Relaxed structures from a DFT study of P substituting for Si at the coincidence interface of tetragonal MoSi2(110) with Ti-terminated TiN(111)

They can include metastable forms and reference structures, such as a clean host or a free molecule. Learned potentials proposed many of the starting structures, and made any amorphous part.

A slab (Mo24N27PSi47Ti36, net moment 4.4 μB), relaxed in r2SCAN with the first 30 atoms held:
135
Lattice="9.0347 0 0 4.4959 7.8367 0 0 0 33.79" pbc="T T F"
N 1.582 0.814 12.535
N 4.575 0.823 12.461
N 7.62 0.825 12.458
N 3.077 3.426 12.525
N 6.094 3.425 12.522
N 9.102 3.429 12.535
N 4.577 6.044 12.522
N 7.598 6.045 12.522
N 10.599 6.021 12.461
Ti 10.594 7.78 13.434
Ti 4.599 2.537 13.63
Ti 3.063 5.188 13.63
Ti 7.581 2.528 13.669
Ti 6.103 5.179 13.734
Ti 9.111 5.2 13.676
Ti 4.539 7.78 13.669
Ti 7.618 7.778 13.676
Ti 1.567 2.552 13.761
Si 3.794 1.313 15.881
Si 8.425 1.291 15.889
Si 6.064 2.585 15.906
Si 10.635 5.1 15.881
Si 3.833 6.436 15.906
Si 8.305 6.454 15.917
Mo 3.84 3.868 16.049
Mo 8.342 3.867 16.03
Mo 6.08 7.774 16.03
Mo 10.596 7.781 15.954
Si 1.594 2.567 16.229
Si 6.069 5.159 16.208
P 10.611 6.031 4.737
Ti 1.579 2.544 6.5
Ti 4.59 2.561 6.512
Ti 7.603 2.561 6.511
Ti 3.052 5.188 6.475
Ti 6.089 5.174 6.512
Ti 9.127 5.187 6.476
Ti 10.6 7.747 6.474
Ti 4.592 7.789 6.502
Ti 7.571 7.79 6.503
N 3.083 1.688 7.612
N 6.098 1.711 7.606
N 9.113 1.688 7.612
N 4.605 4.288 7.612
N 7.578 4.288 7.612
N 10.608 4.293 7.605
N 6.084 6.913 7.615
N 9.09 6.913 7.601
N 12.112 6.914 7.602
Ti 1.583 0.816 8.829
Ti 4.597 0.82 8.804
Ti 7.603 0.821 8.804
Ti 3.085 3.431 8.823
Ti 6.094 3.43 8.821
Ti 9.1 3.432 8.828
Ti 4.58 6.035 8.821
Ti 7.59 6.034 8.821
Ti 10.603 6.037 8.799
N 10.598 7.783 10.044
N 1.576 2.56 10.072
N 4.58 2.564 10.067
N 7.611 2.565 10.069
N 3.079 5.158 10.065
N 6.091 5.172 10.087
N 9.095 5.158 10.065
N 4.583 7.785 10.065
N 7.579 7.784 10.064
Ti 3.086 1.688 11.315
Ti 6.101 1.704 11.27
Ti 9.104 1.683 11.321
Ti 4.595 4.305 11.336
Ti 10.609 4.301 11.314
Ti 6.08 6.905 11.348
Ti 9.075 6.9 11.268
Ti 12.122 6.906 11.267
Ti 7.588 4.3 11.351
Si 2.711 0.593 18.237
Si 7.22 0.592 18.185
Mo 4.967 1.898 18.221
Si 7.223 3.208 18.237
Si 9.473 4.517 18.237
Mo 11.727 5.826 18.22
Si 4.952 7.13 18.236
Si 9.479 7.134 18.188
Mo 9.467 1.894 18.266
Si 2.725 3.222 18.307
Si 4.938 4.503 18.298
Mo 7.229 5.831 18.262
Si 8.355 1.25 20.522
Si 3.854 1.251 20.507
Si 1.559 2.546 20.53
Si 6.084 2.543 20.505
Mo 3.83 3.861 20.514
Mo 8.349 3.861 20.505
Si 6.1 5.176 20.525
Si 10.612 5.182 20.507
Si 3.808 6.473 20.505
Si 8.342 6.474 20.52
Mo 6.078 7.781 20.505
Mo 10.597 7.78 20.49
Si 2.704 0.593 22.772
Si 7.216 0.589 22.769
Mo 4.962 1.911 22.757
Mo 9.476 1.898 22.772
Si 2.709 3.212 22.788
Si 7.223 3.208 22.783
Si 4.949 4.509 22.783
Si 9.469 4.511 22.772
Mo 7.212 5.819 22.751
Mo 11.736 5.813 22.757
Si 4.952 7.129 22.783
Si 9.486 7.137 22.788
Mo 3.829 3.86 25.015
Mo 8.348 3.869 25
Si 6.09 5.17 25.035
Si 8.337 6.471 25.027
Mo 6.085 7.776 25
Mo 10.57 7.765 24.967
Si 8.348 1.245 25.1
Si 3.857 1.261 25.061
Si 1.548 2.539 25.067
Si 6.099 2.518 25.088
Si 10.623 5.177 25.061
Si 3.794 6.497 25.088
Mo 4.968 1.927 27.232
Mo 9.471 1.895 27.223
Mo 7.233 5.831 27.157
Mo 11.754 5.81 27.232
Si 9.491 7.139 27.23
Si 2.699 0.562 27.263
Si 2.715 3.215 27.252
Si 7.235 3.266 27.298
Si 4.984 4.529 27.267
Si 9.441 4.521 27.263
Si 5.009 7.11 27.298

A slab (Mo24N27PSi47Ti36, net moment 5.3 μB), relaxed in r2SCAN with the first 30 atoms held:
135
Lattice="9.0347 0 0 4.4959 7.8367 0 0 0 33.79" pbc="T T F"
N 1.582 0.814 12.535
N 4.575 0.823 12.461
N 7.62 0.825 12.458
N 3.077 3.426 12.525
N 6.094 3.425 12.522
N 9.102 3.429 12.535
N 4.577 6.044 12.522
N 7.598 6.045 12.522
N 10.599 6.021 12.461
Ti 10.594 7.78 13.434
Ti 4.599 2.537 13.63
Ti 3.063 5.188 13.63
Ti 7.581 2.528 13.669
Ti 6.103 5.179 13.734
Ti 9.111 5.2 13.676
Ti 4.539 7.78 13.669
Ti 7.618 7.778 13.676
Ti 1.567 2.552 13.761
Si 3.794 1.313 15.881
Si 8.425 1.291 15.889
Si 6.064 2.585 15.906
Si 10.635 5.1 15.881
Si 3.833 6.436 15.906
Si 8.305 6.454 15.917
Mo 3.84 3.868 16.049
Mo 8.342 3.867 16.03
Mo 6.08 7.774 16.03
Mo 10.596 7.781 15.954
Si 1.594 2.567 16.229
Si 6.069 5.159 16.208
Ti 1.579 2.559 6.501
Ti 4.592 2.563 6.503
Ti 7.603 2.562 6.503
Ti 3.082 5.17 6.504
Ti 6.09 5.171 6.504
Ti 9.098 5.17 6.503
Ti 4.58 7.781 6.503
Ti 7.586 7.782 6.503
Ti 10.6 7.784 6.503
N 3.084 1.689 7.609
N 6.099 1.69 7.606
N 9.113 1.69 7.61
N 4.586 4.3 7.612
N 7.597 4.3 7.612
N 10.608 4.297 7.609
N 6.084 6.913 7.612
N 9.094 6.911 7.607
N 12.109 6.911 7.606
Ti 1.583 0.816 8.827
Ti 4.592 0.818 8.804
Ti 7.609 0.818 8.804
Ti 3.081 3.428 8.822
Ti 6.093 3.43 8.821
Ti 9.105 3.429 8.827
Ti 4.581 6.041 8.821
Ti 7.59 6.04 8.821
Ti 10.603 6.038 8.804
N 10.598 7.782 10.044
N 1.576 2.557 10.074
N 4.581 2.565 10.066
N 7.611 2.565 10.067
N 3.078 5.159 10.066
N 6.091 5.172 10.086
N 9.097 5.159 10.066
N 4.586 7.787 10.067
N 7.576 7.786 10.066
Ti 3.087 1.688 11.316
Ti 6.101 1.704 11.27
Ti 9.103 1.684 11.323
Ti 4.595 4.305 11.335
Ti 10.609 4.3 11.316
Ti 9.075 6.9 11.271
Ti 12.122 6.907 11.27
Ti 7.588 4.3 11.351
Ti 6.08 6.905 11.351
Si 2.71 0.593 18.233
Si 7.219 0.592 18.18
Mo 4.968 1.898 18.227
Si 7.224 3.209 18.235
Si 9.472 4.517 18.233
Mo 11.727 5.827 18.227
Si 4.952 7.131 18.234
Si 9.48 7.135 18.187
Mo 9.467 1.895 18.27
Si 2.727 3.224 18.305
Si 4.937 4.503 18.296
Mo 7.229 5.831 18.266
Si 3.853 1.252 20.503
Si 8.357 1.252 20.52
Si 1.561 2.548 20.524
Si 6.083 2.544 20.501
Mo 3.831 3.863 20.521
Mo 8.347 3.863 20.51
Si 6.101 5.177 20.524
Si 10.612 5.181 20.503
Si 3.807 6.473 20.501
Si 8.338 6.473 20.516
Mo 6.079 7.78 20.51
Mo 10.596 7.781 20.501
Si 2.703 0.595 22.774
Si 7.215 0.59 22.771
Mo 4.965 1.904 22.77
Mo 9.482 1.903 22.77
Si 2.71 3.213 22.789
Si 7.23 3.214 22.771
Si 4.95 4.511 22.786
Si 9.469 4.511 22.774
Mo 7.215 5.823 22.771
Mo 11.73 5.821 22.77
Si 4.96 7.134 22.771
Si 9.479 7.134 22.765
Si 8.369 1.258 25.039
Si 6.08 2.557 25.049
Mo 3.828 3.861 25.037
Mo 8.351 3.863 25.01
Si 3.818 6.464 25.049
Si 8.322 6.464 25.043
Mo 6.08 7.784 25.01
Mo 10.611 7.79 25.029
Si 3.857 1.258 25.059
Si 1.556 2.545 25.075
Si 6.099 5.177 25.065
Si 10.619 5.181 25.059
Mo 5.002 1.87 27.194
Mo 9.434 1.875 27.2
Mo 7.217 5.824 27.195
Mo 11.72 5.871 27.194
Si 2.665 0.599 27.304
P 7.15 0.552 27.289
Si 2.727 3.223 27.34
Si 7.24 3.284 27.301
Si 4.905 4.485 27.331
Si 9.454 4.476 27.304
Si 5.025 7.108 27.301
Si 9.428 7.104 27.253

A slab (Mo24N27PSi47Ti36, net moment 5.3 μB), relaxed in r2SCAN with the first 30 atoms held:
135
Lattice="9.0347 0 0 4.4959 7.8367 0 0 0 33.79" pbc="T T F"
N 1.582 0.814 12.535
N 4.575 0.823 12.461
N 7.62 0.825 12.458
N 3.077 3.426 12.525
N 6.094 3.425 12.522
N 9.102 3.429 12.535
N 4.577 6.044 12.522
N 7.598 6.045 12.522
N 10.599 6.021 12.461
Ti 10.594 7.78 13.434
Ti 4.599 2.537 13.63
Ti 3.063 5.188 13.63
Ti 7.581 2.528 13.669
Ti 6.103 5.179 13.734
Ti 9.111 5.2 13.676
Ti 4.539 7.78 13.669
Ti 7.618 7.778 13.676
Ti 1.567 2.552 13.761
Si 3.794 1.313 15.881
Si 8.425 1.291 15.889
Si 6.064 2.585 15.906
Si 10.635 5.1 15.881
Si 3.833 6.436 15.906
Si 8.305 6.454 15.917
Mo 3.84 3.868 16.049
Mo 8.342 3.867 16.03
Mo 6.08 7.774 16.03
Mo 10.596 7.781 15.954
Si 1.594 2.567 16.229
Si 6.069 5.159 16.208
Ti 1.579 2.559 6.502
Ti 4.592 2.563 6.505
Ti 7.602 2.563 6.504
Ti 3.082 5.17 6.505
Ti 6.09 5.171 6.505
Ti 9.098 5.17 6.504
Ti 4.58 7.782 6.504
Ti 7.586 7.782 6.504
Ti 10.6 7.784 6.505
N 3.084 1.689 7.61
N 6.099 1.69 7.607
N 9.113 1.69 7.611
N 4.586 4.3 7.613
N 7.597 4.3 7.613
N 10.608 4.297 7.61
N 6.084 6.913 7.613
N 9.094 6.911 7.608
N 12.109 6.912 7.607
Ti 1.583 0.816 8.828
Ti 4.592 0.818 8.804
Ti 7.609 0.818 8.805
Ti 3.08 3.429 8.823
Ti 6.093 3.43 8.821
Ti 9.105 3.429 8.828
Ti 4.581 6.041 8.821
Ti 7.59 6.04 8.822
Ti 10.603 6.038 8.804
N 10.598 7.782 10.044
N 1.576 2.557 10.074
N 4.58 2.565 10.066
N 7.611 2.566 10.068
N 3.078 5.159 10.066
N 6.091 5.172 10.087
N 9.097 5.159 10.067
N 4.586 7.787 10.068
N 7.575 7.786 10.067
Ti 3.088 1.688 11.316
Ti 6.101 1.703 11.27
Ti 9.104 1.684 11.323
Ti 4.595 4.305 11.335
Ti 10.609 4.301 11.316
Ti 9.075 6.901 11.271
Ti 12.122 6.907 11.27
Ti 7.588 4.3 11.351
Ti 6.08 6.905 11.35
Si 2.71 0.593 18.232
Si 7.218 0.592 18.18
Mo 4.968 1.897 18.23
Si 7.224 3.21 18.233
Si 9.471 4.517 18.232
Mo 11.727 5.827 18.23
Si 4.953 7.131 18.233
Si 9.481 7.135 18.185
Mo 9.467 1.895 18.272
Si 2.728 3.224 18.303
Si 4.937 4.503 18.293
Mo 7.229 5.831 18.269
Si 3.854 1.252 20.501
Si 8.356 1.251 20.518
Si 1.557 2.546 20.522
Si 6.083 2.544 20.501
Mo 3.832 3.863 20.518
Mo 8.348 3.86 20.514
Si 6.101 5.177 20.524
Si 10.613 5.182 20.501
Si 3.808 6.473 20.501
Si 8.338 6.473 20.516
Mo 6.076 7.782 20.514
Mo 10.597 7.781 20.505
Si 2.709 0.583 22.766
Si 7.213 0.589 22.771
Mo 4.962 1.905 22.77
Mo 9.493 1.909 22.794
Si 2.717 3.218 22.753
Si 7.23 3.214 22.776
Si 4.95 4.511 22.788
Si 9.463 4.521 22.766
Mo 7.212 5.821 22.775
Mo 11.731 5.818 22.77
Si 4.96 7.134 22.776
Si 9.48 7.134 22.773
Mo 8.372 3.849 25.012
Mo 3.811 3.851 25.016
Mo 6.079 7.808 25.012
Mo 10.591 7.778 25.015
Si 3.867 1.241 25.062
Si 8.328 1.235 25.054
P 1.529 2.53 25.057
Si 6.069 2.554 25.06
Si 6.096 5.175 25.059
Si 10.61 5.199 25.062
Si 3.809 6.455 25.06
Si 8.319 6.462 25.06
Mo 9.505 1.917 27.145
Mo 4.965 1.905 27.2
Mo 7.206 5.817 27.193
Mo 11.732 5.82 27.2
Si 2.691 0.57 27.32
Si 7.199 0.581 27.308
Si 2.754 3.239 27.348
Si 7.262 3.22 27.305
Si 4.932 4.5 27.297
Si 9.442 4.513 27.319
Si 9.498 7.145 27.304
Si 4.981 7.158 27.306
